Relaxed crystal structures

Cu2Fe3PdO8 (R-3m), relaxed in r2SCAN:
{"group": "R-3m", "cell": {"a": 5.941, "c": 14.707}, "sites": [["Cu", "6c", 0, 0, 0.3707], ["Fe", "9d", 0.5, 0, 0.5], ["Pd", "3a", 0, 0, 0], ["O", "6c", 0, 0, 0.2362], ["O", "18h", 0.1543, 0.8457, 0.0869]]}

CuFe2O4 (Fd-3m), relaxed in r2SCAN:
{"group": "Fd-3m", "origin": 2, "cell": {"a": 8.372}, "sites": [["Cu", "8a", 0.125, 0.125, 0.125], ["Fe", "16d", 0.5, 0.5, 0.5], ["O", "32e", 0.2608, 0.2608, 0.2608]]}

Cu5O8 (I-4m2), relaxed in r2SCAN:
{"group": "I-4m2", "cell": {"a": 5.683, "c": 8.418}, "sites": [["Cu", "2a", 0, 0, 0], ["Cu", "8i", 0.2467, 0, 0.3774], ["O", "8i", 0.2249, 0, 0.6104], ["O", "8i", 0.2672, 0, 0.1368]]}

Cu3FePdO8 (R3m), relaxed in r2SCAN:
{"group": "R3m", "cell": {"a": 5.822, "c": 14.527}, "sites": [["Fe", "3a", 0, 0, 0], ["Pd", "3a", 0, 0, 0.627], ["Cu", "9b", 0.164, -0.164, 0.4634], ["O", "3a", 0, 0, 0.3942], ["O", "9b", -0.1494, 0.1494, 0.5414], ["O", "3a", 0, 0, 0.8728], ["O", "9b", -0.1754, 0.1754, 0.0492]]}

Cu3FePdO8 (R-3m), relaxed in r2SCAN:
{"group": "R-3m", "cell": {"a": 5.799, "c": 14.31}, "sites": [["Pd", "3a", 0, 0, 0], ["Fe", "3b", 0, 0, 0.5], ["Cu", "9d", 0.5, 0, 0.5], ["O", "6c", 0, 0, 0.2336], ["O", "18h", 0.1622, -0.1622, 0.0925]]}

Cu3Fe2O8 (R3m), relaxed in r2SCAN:
{"group": "R3m", "cell": {"a": 5.809, "c": 13.991}, "sites": [["Fe", "3a", 0, 0, 0], ["Fe", "3a", 0, 0, 0.623], ["Cu", "9b", 0.1636, -0.1636, 0.4605], ["O", "3a", 0, 0, 0.3893], ["O", "9b", -0.1448, 0.1448, 0.5464], ["O", "3a", 0, 0, 0.8699], ["O", "9b", -0.1796, 0.1796, 0.0423]]}

Cu3FePdO8 (Cm), relaxed in r2SCAN:
{"group": "Cm", "cell": {"a": 10.338, "b": 5.806, "c": 5.816, "beta": 126.22}, "sites": [["Cu", "2a", 0, 0, 0], ["Pd", "2a", 0.6332, 0, 0.3796], ["Fe", "2a", 0.6277, 0, 0.8678], ["Cu", "4b", 0.3841, 0.2486, 0.3761], ["O", "2a", 0.4161, 0, 0.6437], ["O", "2a", 0.398, 0, 0.1734], ["O", "4b", 0.6255, 0.7824, 0.636], ["O", "2a", 0.8596, 0, 0.1179], ["O", "2a", 0.8734, 0, 0.5904], ["O", "4b", 0.1412, 0.7258, 0.1213]]}

Cu3FePdO8 (C2), relaxed in r2SCAN:
{"group": "C2", "cell": {"a": 9.606, "b": 5.712, "c": 5.017, "beta": 101.36}, "sites": [["Cu", "2b", 0, 0, 0.5], ["Fe", "2a", 0, 0.2498, 0], ["Pd", "2a", 0, 0.7387, 0], ["Cu", "4c", 0.2785, -0.0117, 0.4456], ["O", "4c", 0.1251, 0.2249, 0.354], ["O", "4c", 0.1247, 0.7573, 0.3711], ["O", "4c", 0.1009, 0.0074, 0.8711], ["O", "4c", 0.1029, 0.469, 0.881]]}
